Relaxed structures from a DFT study of V2H (C2/m)

They can include metastable forms and reference structures, such as a clean host or a free molecule. Learned potentials proposed many of the starting structures, and made any amorphous part.

A crystal (V2H), relaxed in rev-vdW-DF2:
{"group": "I4_1/amd", "origin": 2, "cell": {"a": 5.856, "c": 6.637}, "sites": [["H", "8d", 0, 0, 0.5], ["V", "16h", 0, 0.0014, 0.2308]]}

A crystal (1 H and 2 V atoms), relaxed in rev-vdW-DF2:
3
Lattice="2.2049 -1.4685 -0.0013 2.2049 1.4685 -0.0013 -0.5517 0 4.3933" pbc="T T T"
H 0 0 0
V 3.07 0 1.179
V 0.788 0 3.212
